Relaxed structures: R-3m HgIn(11-20) on Pnnm PtGe2(101)

3 cells of HgIn(11-20) on 2 of PtGe2(101), with [1-100] along [010]; the film is strained by −0.3% and −2.2% in the plane and +2.0% along its normal. The learned potential PET-MAD placed the film on the substrate, for up to three pairs of terminations. DFT then relaxed up to 6 Å on each side of the interface, with the rest of the substrate held and the rest of the film rigid, and the same atoms of each slab alone.

The interface (40 Ge, 21 Hg, 21 In and 20 Pt atoms), relaxed in r2SCAN+rVV10:
102
Lattice="6.2158 0 0 0 12.9304 0 0 0 38.4" pbc="T T F"
Ge 0.83 1.388 7.058
Ge 2.301 4.624 7.054
Ge 0.83 7.853 7.058
Ge 2.301 11.089 7.054
Pt 3.066 2.34 7.412
Pt 0.062 5.572 7.412
Pt 3.066 8.805 7.412
Pt 0.062 12.037 7.412
Ge 3.967 0.017 7.528
Ge 5.377 3.249 7.525
Ge 3.967 6.482 7.528
Ge 5.377 9.714 7.525
Ge 2.303 3.183 9.586
Ge 0.808 6.415 9.592
Ge 2.303 9.648 9.586
Ge 0.808 12.88 9.592
Pt 3.123 0.797 9.928
Pt 6.203 4.026 9.928
Pt 3.123 7.262 9.928
Pt 6.203 10.492 9.928
Ge 5.404 1.696 10.321
Ge 3.921 4.928 10.32
Ge 5.404 8.161 10.321
Ge 3.921 11.393 10.32
Ge 2.319 1.815 12.112
Ge 0.789 5.048 12.112
Ge 2.319 8.28 12.112
Ge 0.789 11.513 12.112
Pt 0 2.671 12.549
Pt 3.108 5.904 12.549
Pt 0 9.136 12.549
Pt 3.108 12.369 12.549
Ge 5.427 0.295 12.986
Ge 3.897 3.527 12.986
Ge 5.427 6.76 12.986
Ge 3.897 9.993 12.986
Ge 2.296 0.421 14.737
Ge 0.78 3.67 14.734
Ge 2.301 6.893 14.737
Ge 0.788 10.132 14.75
Pt 6.21 1.288 15.16
Pt 3.09 4.537 15.156
Pt 0.004 7.759 15.174
Pt 3.1 10.996 15.165
Ge 3.89 2.146 15.553
Ge 5.413 5.391 15.619
Ge 3.9 8.61 15.556
Ge 5.424 11.852 15.63
Ge 0.811 2.278 17.354
Ge 2.272 5.463 17.418
Ge 0.806 8.719 17.417
Ge 2.305 11.951 17.434
Pt 3.135 3.119 17.707
Pt 3.127 9.619 17.719
Pt 6.179 6.349 17.799
Pt 0.008 12.838 17.818
Ge 3.837 7.27 18.141
Ge 3.911 0.799 18.199
Ge 5.432 3.953 18.247
Ge 5.433 10.463 18.206
In 1.51 0.969 19.905
Hg 1.4 7.435 20.041
Hg 2.622 4.021 20.255
In 2.748 10.224 20.301
In 5.081 5.92 20.405
Hg 5.122 12.14 20.485
Hg 5.981 3.165 21.018
In 6.037 9.593 21.6
In 3.821 1.372 21.932
Hg 3.653 7.895 22.005
Hg 1.677 12.095 22.339
In 1.573 5.579 22.435
In 0.612 1.704 23.593
In 4.909 5.746 23.789
Hg 5.083 12.206 23.845
Hg 2.999 3.469 23.889
Hg 0.83 8.012 23.962
In 3.073 10.064 23.986
In 3.9 1.404 25.761
Hg 5.972 3.559 25.761
In 1.828 5.714 25.761
Hg 3.9 7.869 25.761
In 5.972 10.024 25.761
Hg 1.828 12.179 25.761
In 0.781 1.396 27.564
Hg 2.849 3.554 27.57
In 4.925 5.706 27.564
Hg 0.777 7.864 27.57
In 2.853 10.017 27.564
Hg 4.921 12.175 27.57
In 3.89 1.403 29.375
Hg 5.962 3.557 29.416
In 1.818 5.713 29.375
Hg 3.89 7.867 29.416
In 5.962 10.023 29.375
Hg 1.818 12.178 29.416
In 0.77 1.399 31.14
In 4.914 5.709 31.14
In 2.842 10.019 31.14
Hg 2.845 3.552 31.35
Hg 0.772 7.862 31.35
Hg 4.916 12.172 31.35

The strained slab of R-3m HgIn(11-20) alone (21 Hg and 21 In atoms), relaxed in r2SCAN+rVV10:
42
Lattice="6.2158 0 0 0 12.9304 0 0 0 25.6" pbc="T T F"
Hg 0.757 7.738 7.25
Hg 4.904 12.043 7.249
Hg 2.829 3.425 7.253
In 4.901 5.582 7.35
In 0.757 1.271 7.357
In 2.836 9.887 7.355
Hg 5.942 3.431 9.072
Hg 3.875 7.735 9.077
Hg 1.803 12.047 9.071
In 3.874 1.272 9.215
In 1.798 5.584 9.213
In 5.945 9.893 9.217
In 0.77 1.274 10.925
In 4.912 5.583 10.928
In 2.84 9.895 10.926
Hg 2.839 3.43 10.992
Hg 0.769 7.739 10.995
Hg 4.913 12.05 10.995
In 3.889 1.281 12.81
Hg 5.961 3.436 12.81
In 1.817 5.591 12.81
Hg 3.889 7.746 12.81
In 5.961 9.901 12.81
Hg 1.817 12.056 12.81
In 0.769 1.274 14.613
Hg 2.838 3.432 14.619
In 4.913 5.584 14.613
Hg 0.766 7.742 14.619
In 2.841 9.894 14.613
Hg 4.91 12.052 14.619
In 3.878 1.28 16.424
In 1.806 5.59 16.424
In 5.95 9.901 16.424
Hg 5.95 3.435 16.465
Hg 3.878 7.745 16.465
Hg 1.806 12.055 16.465
In 0.759 1.276 18.189
In 4.903 5.586 18.189
In 2.831 9.896 18.189
Hg 2.833 3.43 18.399
Hg 0.761 7.74 18.399
Hg 4.905 12.05 18.399
